Relaxed structures from a DFT study of atomic I adsorbed on Al-terminated θ-CuAl2(001) precovered with 8.2 Cl per nm²

They can include metastable forms and reference structures, such as a clean host or a free molecule. Learned potentials proposed many of the starting structures, and made any amorphous part.

A slab (Al64Cl12Cu24I), relaxed in rev-vdW-DF2 with the first 48 atoms held:
101
Lattice="12.0884 0 0 0 12.0884 0 0 0 22.5" pbc="T T F"
Al 3.979 0.957 6
Al 10.023 0.957 6
Al 0.957 2.065 6
Al 7.001 2.065 6
Al 5.088 3.979 6
Al 11.132 3.979 6
Al 2.065 5.088 6
Al 8.11 5.088 6
Al 3.979 7.001 6
Al 10.023 7.001 6
Al 0.957 8.11 6
Al 7.001 8.11 6
Al 5.088 10.023 6
Al 11.132 10.023 6
Al 2.065 11.132 6
Al 8.11 11.132 6
Cu 0 0 7.218
Cu 6.044 0 7.218
Cu 3.022 3.022 7.218
Cu 9.066 3.022 7.218
Cu 0 6.044 7.218
Cu 6.044 6.044 7.218
Cu 3.022 9.066 7.218
Cu 9.066 9.066 7.218
Al 2.065 0.957 8.435
Al 8.11 0.957 8.435
Al 5.088 2.065 8.435
Al 11.132 2.065 8.435
Al 0.957 3.979 8.435
Al 7.001 3.979 8.435
Al 3.979 5.088 8.435
Al 10.023 5.088 8.435
Al 2.065 7.001 8.435
Al 8.11 7.001 8.435
Al 5.088 8.11 8.435
Al 11.132 8.11 8.435
Al 0.957 10.023 8.435
Al 7.001 10.023 8.435
Al 3.979 11.132 8.435
Al 10.023 11.132 8.435
Cu 0 0 9.653
Cu 6.044 0 9.653
Cu 3.022 3.022 9.653
Cu 9.066 3.022 9.653
Cu 0 6.044 9.653
Cu 6.044 6.044 9.653
Cu 3.022 9.066 9.653
Cu 9.066 9.066 9.653
Al 11.181 3.93 10.67
Al 7.029 2.111 10.795
Al 2.085 5.131 10.802
Al 6.989 8.125 10.77
Al 11.13 9.978 10.829
Al 2.071 11.165 10.771
Al 10.05 0.935 10.925
Al 3.971 0.989 10.863
Al 0.96 2.051 10.874
Al 5.105 4.015 10.903
Al 3.982 7.042 10.879
Al 10.019 6.964 10.892
Al 0.976 8.105 10.887
Al 5.097 10.046 10.858
Al 8.12 11.124 10.888
Al 8.102 5.048 11.001
Cu 6.067 0.125 12.072
Cu 9.134 2.976 12.124
Cu 3.006 3.109 12.073
Cu 0.045 6.057 12.072
Cu 2.978 9.181 12.119
Cu 6.058 6.119 12.176
Cu 9.043 8.975 12.162
Cu 0.016 12.045 12.191
Al 10.512 4.65 13.2
Al 3.855 5.178 13.214
Al 2.226 1.117 13.302
Al 4.977 2.113 13.268
Al 2.103 7.143 13.331
Al 4.893 8.144 13.325
Al 6.838 10.178 13.263
Al 10.214 10.883 13.309
Al 4.136 11.196 13.268
Al 11.242 2.027 13.372
Al 1.116 4.102 13.402
Al 7.64 1.626 13.496
Al 7.527 7.581 13.562
Al 10.862 7.68 13.63
Al 1.516 10.608 13.555
Al 6.636 4.234 13.703
Cl 8.512 11.868 14.68
Cl 9.95 5.929 14.979
Cl 0.702 7.572 15.046
Cl 3.678 1.623 15.177
Cl 4.873 4.748 15.234
Cl 10.489 9.533 15.153
Cl 5.384 10.808 15.184
Cl 3.898 7.838 15.285
Cl 11.288 1.434 15.46
Cl 1.44 4.308 15.536
Cl 7.382 7.655 15.722
Cl 1.617 10.754 15.697
I 7.913 3.132 15.867

A slab (Al64Cl12Cu24I), relaxed in rev-vdW-DF2 with the first 48 atoms held:
101
Lattice="12.0884 0 0 0 12.0884 0 0 0 22.5" pbc="T T F"
Al 3.979 0.957 6
Al 10.023 0.957 6
Al 0.957 2.065 6
Al 7.001 2.065 6
Al 5.088 3.979 6
Al 11.132 3.979 6
Al 2.065 5.088 6
Al 8.11 5.088 6
Al 3.979 7.001 6
Al 10.023 7.001 6
Al 0.957 8.11 6
Al 7.001 8.11 6
Al 5.088 10.023 6
Al 11.132 10.023 6
Al 2.065 11.132 6
Al 8.11 11.132 6
Cu 0 0 7.218
Cu 6.044 0 7.218
Cu 3.022 3.022 7.218
Cu 9.066 3.022 7.218
Cu 0 6.044 7.218
Cu 6.044 6.044 7.218
Cu 3.022 9.066 7.218
Cu 9.066 9.066 7.218
Al 2.065 0.957 8.435
Al 8.11 0.957 8.435
Al 5.088 2.065 8.435
Al 11.132 2.065 8.435
Al 0.957 3.979 8.435
Al 7.001 3.979 8.435
Al 3.979 5.088 8.435
Al 10.023 5.088 8.435
Al 2.065 7.001 8.435
Al 8.11 7.001 8.435
Al 5.088 8.11 8.435
Al 11.132 8.11 8.435
Al 0.957 10.023 8.435
Al 7.001 10.023 8.435
Al 3.979 11.132 8.435
Al 10.023 11.132 8.435
Cu 0 0 9.653
Cu 6.044 0 9.653
Cu 3.022 3.022 9.653
Cu 9.066 3.022 9.653
Cu 0 6.044 9.653
Cu 6.044 6.044 9.653
Cu 3.022 9.066 9.653
Cu 9.066 9.066 9.653
Al 11.221 9.945 10.64
Al 6.983 2.076 10.765
Al 11.109 3.943 10.846
Al 5.092 4.005 10.846
Al 2.065 5.122 10.776
Al 7.019 8.163 10.783
Al 2.095 11.169 10.812
Al 10.026 0.937 10.901
Al 3.978 0.993 10.869
Al 0.975 2.091 10.861
Al 8.113 5.084 10.896
Al 3.97 7.034 10.872
Al 10.022 6.961 10.887
Al 1.004 8.035 10.937
Al 5.091 10.05 10.908
Al 8.112 11.12 10.983
Cu 0.059 0.062 12.056
Cu 2.986 3.156 12.115
Cu 6.076 6.166 12.077
Cu 2.998 9.121 12.123
Cu 9.134 9.059 12.081
Cu 6.05 0.048 12.157
Cu 9.003 2.944 12.184
Cu 12.068 5.966 12.189
Al 11.261 8.19 13.148
Al 10.466 10.792 13.126
Al 6.775 4.04 13.174
Al 3.892 11.199 13.248
Al 2.111 1.107 13.304
Al 4.87 2.057 13.315
Al 10.142 4.876 13.324
Al 4.129 5.2 13.283
Al 4.998 8.145 13.267
Al 1.122 10.249 13.369
Al 7.67 7.689 13.45
Al 7.516 1.472 13.552
Al 10.786 1.691 13.621
Al 1.545 4.598 13.566
Al 2.133 7.252 13.591
Al 6.701 10.249 13.652
Cl 8.695 6.121 14.762
Cl 0.633 1.633 14.954
Cl 9.95 11.971 14.985
Cl 5.494 4.717 15.143
Cl 10.397 3.556 15.189
Cl 5.037 10.79 15.234
Cl 3.855 1.731 15.271
Cl 3.84 7.681 15.269
Cl 7.936 9.292 15.371
Cl 1.666 10.638 15.456
I 12.002 7.576 15.634
Cl 7.347 1.572 15.707
Cl 1.783 4.546 15.716

A slab (Al64Cl12Cu24I), relaxed in rev-vdW-DF2 with the first 48 atoms held:
101
Lattice="12.0884 0 0 0 12.0884 0 0 0 22.5" pbc="T T F"
Al 3.979 0.957 6
Al 10.023 0.957 6
Al 0.957 2.065 6
Al 7.001 2.065 6
Al 5.088 3.979 6
Al 11.132 3.979 6
Al 2.065 5.088 6
Al 8.11 5.088 6
Al 3.979 7.001 6
Al 10.023 7.001 6
Al 0.957 8.11 6
Al 7.001 8.11 6
Al 5.088 10.023 6
Al 11.132 10.023 6
Al 2.065 11.132 6
Al 8.11 11.132 6
Cu 0 0 7.218
Cu 6.044 0 7.218
Cu 3.022 3.022 7.218
Cu 9.066 3.022 7.218
Cu 0 6.044 7.218
Cu 6.044 6.044 7.218
Cu 3.022 9.066 7.218
Cu 9.066 9.066 7.218
Al 2.065 0.957 8.435
Al 8.11 0.957 8.435
Al 5.088 2.065 8.435
Al 11.132 2.065 8.435
Al 0.957 3.979 8.435
Al 7.001 3.979 8.435
Al 3.979 5.088 8.435
Al 10.023 5.088 8.435
Al 2.065 7.001 8.435
Al 8.11 7.001 8.435
Al 5.088 8.11 8.435
Al 11.132 8.11 8.435
Al 0.957 10.023 8.435
Al 7.001 10.023 8.435
Al 3.979 11.132 8.435
Al 10.023 11.132 8.435
Cu 0 0 9.653
Cu 6.044 0 9.653
Cu 3.022 3.022 9.653
Cu 9.066 3.022 9.653
Cu 0 6.044 9.653
Cu 6.044 6.044 9.653
Cu 3.022 9.066 9.653
Cu 9.066 9.066 9.653
Al 11.195 9.963 10.662
Al 6.987 2.078 10.769
Al 11.119 3.941 10.85
Al 5.091 4 10.849
Al 2.065 5.119 10.776
Al 7.026 8.158 10.79
Al 2.084 11.17 10.814
Al 10.02 0.925 10.893
Al 3.978 0.99 10.873
Al 0.97 2.069 10.875
Al 8.122 5.086 10.892
Al 3.964 7.031 10.864
Al 10.045 6.974 10.912
Al 0.971 8.079 10.886
Al 5.101 10.055 10.899
Al 8.106 11.1 10.998
Cu 0.044 0.023 12.068
Cu 2.977 3.134 12.115
Cu 6.066 6.164 12.068
Cu 9.146 9.029 12.099
Cu 3.01 9.145 12.081
Cu 6.054 0.061 12.167
Cu 9.025 2.94 12.178
Cu 12.087 5.996 12.212
Al 6.799 4.086 13.212
Al 10.496 10.72 13.18
Al 2.104 1.089 13.322
Al 4.875 2.072 13.322
Al 10.171 4.867 13.335
Al 4.127 5.16 13.262
Al 4.976 8.142 13.259
Al 11.245 8.094 13.338
Al 3.874 11.198 13.252
Al 2.2 7.178 13.357
Al 1.111 10.155 13.381
Al 7.653 7.682 13.468
Al 7.516 1.51 13.56
Al 10.794 1.653 13.629
Al 1.519 4.562 13.558
Al 6.66 10.255 13.667
Cl 8.517 5.956 14.721
Cl 0.64 1.6 14.986
Cl 9.931 11.939 14.995
Cl 10.411 3.534 15.188
Cl 5.391 4.727 15.162
Cl 3.7 7.679 15.197
Cl 3.85 1.744 15.275
Cl 5.007 10.784 15.252
Cl 7.879 9.214 15.37
Cl 1.617 10.538 15.469
Cl 7.355 1.592 15.717
Cl 1.674 4.649 15.702
I 11.457 7.637 15.872

A slab (Al64Cl12Cu24I), relaxed in rev-vdW-DF2 with the first 48 atoms held:
101
Lattice="12.0884 0 0 0 12.0884 0 0 0 22.5" pbc="T T F"
Al 3.979 0.957 6
Al 10.023 0.957 6
Al 0.957 2.065 6
Al 7.001 2.065 6
Al 5.088 3.979 6
Al 11.132 3.979 6
Al 2.065 5.088 6
Al 8.11 5.088 6
Al 3.979 7.001 6
Al 10.023 7.001 6
Al 0.957 8.11 6
Al 7.001 8.11 6
Al 5.088 10.023 6
Al 11.132 10.023 6
Al 2.065 11.132 6
Al 8.11 11.132 6
Cu 0 0 7.218
Cu 6.044 0 7.218
Cu 3.022 3.022 7.218
Cu 9.066 3.022 7.218
Cu 0 6.044 7.218
Cu 6.044 6.044 7.218
Cu 3.022 9.066 7.218
Cu 9.066 9.066 7.218
Al 2.065 0.957 8.435
Al 8.11 0.957 8.435
Al 5.088 2.065 8.435
Al 11.132 2.065 8.435
Al 0.957 3.979 8.435
Al 7.001 3.979 8.435
Al 3.979 5.088 8.435
Al 10.023 5.088 8.435
Al 2.065 7.001 8.435
Al 8.11 7.001 8.435
Al 5.088 8.11 8.435
Al 11.132 8.11 8.435
Al 0.957 10.023 8.435
Al 7.001 10.023 8.435
Al 3.979 11.132 8.435
Al 10.023 11.132 8.435
Cu 0 0 9.653
Cu 6.044 0 9.653
Cu 3.022 3.022 9.653
Cu 9.066 3.022 9.653
Cu 0 6.044 9.653
Cu 6.044 6.044 9.653
Cu 3.022 9.066 9.653
Cu 9.066 9.066 9.653
Al 11.192 9.966 10.661
Al 6.978 2.083 10.762
Al 11.122 3.937 10.842
Al 2.06 5.119 10.789
Al 7.028 8.159 10.79
Al 2.085 11.169 10.813
Al 10.021 0.923 10.896
Al 3.976 0.992 10.875
Al 0.972 2.063 10.885
Al 5.084 4.005 10.858
Al 8.124 5.086 10.888
Al 3.968 7.027 10.863
Al 10.049 6.976 10.918
Al 0.969 8.085 10.877
Al 5.1 10.056 10.897
Al 8.106 11.1 10.998
Cu 0.049 0.015 12.075
Cu 2.969 3.132 12.128
Cu 6.074 6.16 12.072
Cu 9.154 9.028 12.093
Cu 3.011 9.144 12.076
Cu 6.052 0.062 12.161
Cu 9.02 2.931 12.167
Cu 12.083 6.007 12.213
Al 6.808 4.076 13.206
Al 5.006 8.15 13.229
Al 10.513 10.698 13.184
Al 3.873 11.199 13.246
Al 2.108 1.086 13.342
Al 4.879 2.071 13.324
Al 10.168 4.851 13.317
Al 4.133 5.148 13.287
Al 2.236 7.168 13.346
Al 11.24 8.078 13.38
Al 1.122 10.135 13.397
Al 7.685 7.668 13.47
Al 7.521 1.495 13.551
Al 10.81 1.615 13.636
Al 1.511 4.578 13.574
Al 6.66 10.252 13.657
Cl 8.565 5.944 14.727
Cl 0.652 1.535 15.029
Cl 9.918 11.911 14.991
Cl 10.39 3.464 15.156
Cl 5.438 4.726 15.166
Cl 3.795 7.702 15.17
Cl 5.008 10.8 15.244
Cl 3.86 1.761 15.285
Cl 7.856 9.181 15.363
Cl 11.18 7.759 15.519
Cl 1.553 10.395 15.512
Cl 7.355 1.579 15.708
I 1.612 4.868 16.109

A slab (Al64Cl12Cu24I), relaxed in rev-vdW-DF2 with the first 48 atoms held:
101
Lattice="12.0884 0 0 0 12.0884 0 0 0 22.5" pbc="T T F"
Al 3.979 0.957 6
Al 10.023 0.957 6
Al 0.957 2.065 6
Al 7.001 2.065 6
Al 5.088 3.979 6
Al 11.132 3.979 6
Al 2.065 5.088 6
Al 8.11 5.088 6
Al 3.979 7.001 6
Al 10.023 7.001 6
Al 0.957 8.11 6
Al 7.001 8.11 6
Al 5.088 10.023 6
Al 11.132 10.023 6
Al 2.065 11.132 6
Al 8.11 11.132 6
Cu 0 0 7.218
Cu 6.044 0 7.218
Cu 3.022 3.022 7.218
Cu 9.066 3.022 7.218
Cu 0 6.044 7.218
Cu 6.044 6.044 7.218
Cu 3.022 9.066 7.218
Cu 9.066 9.066 7.218
Al 2.065 0.957 8.435
Al 8.11 0.957 8.435
Al 5.088 2.065 8.435
Al 11.132 2.065 8.435
Al 0.957 3.979 8.435
Al 7.001 3.979 8.435
Al 3.979 5.088 8.435
Al 10.023 5.088 8.435
Al 2.065 7.001 8.435
Al 8.11 7.001 8.435
Al 5.088 8.11 8.435
Al 11.132 8.11 8.435
Al 0.957 10.023 8.435
Al 7.001 10.023 8.435
Al 3.979 11.132 8.435
Al 10.023 11.132 8.435
Cu 0 0 9.653
Cu 6.044 0 9.653
Cu 3.022 3.022 9.653
Cu 9.066 3.022 9.653
Cu 0 6.044 9.653
Cu 6.044 6.044 9.653
Cu 3.022 9.066 9.653
Cu 9.066 9.066 9.653
Al 11.195 3.919 10.662
Al 7.027 2.114 10.79
Al 2.084 5.125 10.815
Al 6.986 8.123 10.768
Al 5.091 10.044 10.849
Al 11.119 9.985 10.85
Al 2.066 11.164 10.776
Al 10.045 0.929 10.911
Al 3.965 0.987 10.864
Al 0.97 2.035 10.887
Al 5.1 4.01 10.899
Al 3.978 7.035 10.874
Al 10.021 6.971 10.896
Al 0.97 8.114 10.874
Al 8.121 11.13 10.891
Al 8.107 5.057 10.998
Cu 6.067 0.12 12.069
Cu 9.148 2.985 12.099
Cu 3.009 3.1 12.082
Cu 0.046 6.068 12.068
Cu 2.977 9.179 12.115
Cu 6.054 6.104 12.168
Cu 9.025 8.986 12.178
Cu 12.087 12.039 12.212
Al 10.497 4.678 13.178
Al 6.798 10.13 13.213
Al 4.975 2.097 13.26
Al 11.243 2.051 13.338
Al 3.873 5.154 13.251
Al 2.105 7.133 13.318
Al 4.874 8.118 13.323
Al 10.171 10.912 13.335
Al 4.125 11.204 13.262
Al 2.199 1.133 13.356
Al 1.108 4.109 13.379
Al 7.653 1.641 13.471
Al 7.516 7.553 13.559
Al 10.798 7.698 13.63
Al 1.518 10.605 13.559
Al 6.656 4.211 13.668
Cl 8.521 12.005 14.724
Cl 9.935 5.896 14.995
Cl 0.643 7.646 14.984
Cl 3.697 1.634 15.197
Cl 10.412 9.578 15.188
Cl 5.391 10.772 15.162
Cl 5.004 4.738 15.253
Cl 3.852 7.786 15.276
Cl 7.879 3.174 15.371
Cl 1.618 4.498 15.466
Cl 7.358 7.635 15.716
Cl 1.675 10.694 15.703
I 11.465 1.595 15.871

A slab (Al64Cl12Cu24), relaxed in rev-vdW-DF2 with the first 48 atoms held:
100
Lattice="12.0884 0 0 0 12.0884 0 0 0 22.5" pbc="T T F"
Al 3.979 0.957 6
Al 10.023 0.957 6
Al 0.957 2.065 6
Al 7.001 2.065 6
Al 5.088 3.979 6
Al 11.132 3.979 6
Al 2.065 5.088 6
Al 8.11 5.088 6
Al 3.979 7.001 6
Al 10.023 7.001 6
Al 0.957 8.11 6
Al 7.001 8.11 6
Al 5.088 10.023 6
Al 11.132 10.023 6
Al 2.065 11.132 6
Al 8.11 11.132 6
Cu 0 0 7.218
Cu 6.044 0 7.218
Cu 3.022 3.022 7.218
Cu 9.066 3.022 7.218
Cu 0 6.044 7.218
Cu 6.044 6.044 7.218
Cu 3.022 9.066 7.218
Cu 9.066 9.066 7.218
Al 2.065 0.957 8.435
Al 8.11 0.957 8.435
Al 5.088 2.065 8.435
Al 11.132 2.065 8.435
Al 0.957 3.979 8.435
Al 7.001 3.979 8.435
Al 3.979 5.088 8.435
Al 10.023 5.088 8.435
Al 2.065 7.001 8.435
Al 8.11 7.001 8.435
Al 5.088 8.11 8.435
Al 11.132 8.11 8.435
Al 0.957 10.023 8.435
Al 7.001 10.023 8.435
Al 3.979 11.132 8.435
Al 10.023 11.132 8.435
Cu 0 0 9.653
Cu 6.044 0 9.653
Cu 3.022 3.022 9.653
Cu 9.066 3.022 9.653
Cu 0 6.044 9.653
Cu 6.044 6.044 9.653
Cu 3.022 9.066 9.653
Cu 9.066 9.066 9.653
Al 11.198 9.966 10.667
Al 6.976 2.077 10.769
Al 2.07 5.121 10.785
Al 1.003 8.083 10.807
Al 7.021 8.162 10.779
Al 2.095 11.187 10.803
Al 10.024 0.942 10.907
Al 3.981 1.003 10.882
Al 0.961 2.073 10.879
Al 11.117 3.944 10.854
Al 5.086 4.003 10.854
Al 8.12 5.081 10.903
Al 3.986 7.032 10.88
Al 10.012 6.961 10.861
Al 5.093 10.059 10.911
Al 8.098 11.125 10.985
Cu 0.035 0.017 12.078
Cu 2.965 3.124 12.131
Cu 6.102 6.168 12.089
Cu 9.111 9.066 12.064
Cu 3.007 9.159 12.086
Cu 6.032 0.046 12.171
Cu 9.005 2.94 12.187
Cu 0.007 5.989 12.208
Al 11.348 8.227 12.987
Al 6.785 4.018 13.163
Al 10.432 10.758 13.173
Al 3.858 11.222 13.247
Al 2.064 1.068 13.295
Al 10.161 4.871 13.317
Al 4.155 5.143 13.277
Al 2.228 7.164 13.291
Al 4.994 8.146 13.265
Al 4.843 2.043 13.37
Al 1.139 10.196 13.437
Al 7.515 1.452 13.548
Al 7.684 7.694 13.46
Al 1.526 4.572 13.572
Al 10.837 1.638 13.656
Al 6.623 10.265 13.702
Cl 8.947 6.263 14.785
Cl 0.699 1.609 15.031
Cl 9.988 11.942 15.034
Cl 5.59 4.784 15.139
Cl 10.363 3.471 15.161
Cl 3.712 7.641 15.178
Cl 4.918 10.78 15.267
Cl 3.919 1.851 15.361
Cl 7.874 9.316 15.394
Cl 1.357 10.311 15.59
Cl 7.359 1.509 15.702
Cl 1.46 4.838 15.712
